Relaxed structures from a DFT study of gaseous Ru(Me-amd)(CO)2; name: dicarbonyl(N,N'-dimethylacetamidinato)ruthenium

They can include metastable forms and fragments. An ion may have rearranged or come apart. Learned potentials proposed many of the starting structures.

The neutral form of Ru(Me-amd)(CO)2 (6 C, 9 H, 2 N, 2 O and 1 Ru atoms, doublet), relaxed in ωB97X-D3(BJ):
20
pbc="F F F"
Ru 0.648 -0.369 1.63
C -2.074 1.236 0.534
N -0.732 0.712 0.456
C -0.171 0.314 -0.682
C -0.804 0.505 -2.033
N 0.987 -0.29 -0.451
C 1.807 -0.905 -1.467
H -2.847 0.462 0.362
H -2.242 1.651 1.538
H -2.247 2.05 -0.192
H -0.139 0.186 -2.844
H -1.066 1.563 -2.181
H -1.737 -0.077 -2.092
H 1.325 -1.784 -1.936
H 2.082 -0.198 -2.269
H 2.743 -1.252 -1.006
C 2.084 -1.405 2.256
O 2.972 -2.043 2.605
C -0.063 -0.225 3.363
O -0.528 -0.13 4.407

The cation of Ru(Me-amd)(CO)2 (6 C, 9 H, 2 N, 2 O and 1 Ru atoms, charge +1, singlet), relaxed in ωB97X-D3(BJ):
20
pbc="F F F"
Ru 0.892 0.034 1.624
C 1.504 -1.037 -1.212
N 0.948 -0.038 -0.318
C -0.287 0.538 -0.508
C -0.879 0.754 -1.86
N -0.773 0.836 0.662
C -2.027 1.494 0.973
H 2.548 -1.232 -0.934
H 0.941 -1.985 -1.184
H 1.501 -0.655 -2.244
H -1.17 -0.218 -2.292
H -0.13 1.207 -2.525
H -1.762 1.401 -1.822
H -1.839 2.476 1.433
H -2.646 1.637 0.077
H -2.592 0.881 1.691
C 2.621 -0.763 2.044
O 3.62 -1.259 2.225
C 0.035 -1.544 2.004
O -0.506 -2.53 2.167

The anion of Ru(Me-amd)(CO)2 (6 C, 9 H, 2 N, 2 O and 1 Ru atoms, charge -1, singlet), relaxed in ωB97X-D3(BJ):
20
pbc="F F F"
Ru 0.707 -0.229 1.601
C -1.968 1.395 0.515
N -0.565 1.074 0.43
C -0.061 0.489 -0.652
C -0.856 0.256 -1.919
N 1.191 0.071 -0.486
C 1.827 -0.771 -1.469
H -2.631 0.517 0.372
H -2.177 1.794 1.519
H -2.275 2.171 -0.217
H -0.202 0.23 -2.802
H -1.618 1.034 -2.062
H -1.372 -0.716 -1.851
H 1.272 -1.711 -1.671
H 1.98 -0.256 -2.44
H 2.82 -1.06 -1.093
C 1.928 -1.435 2.189
O 2.718 -2.23 2.536
C -0.085 -0.293 3.232
O -0.634 -0.331 4.268
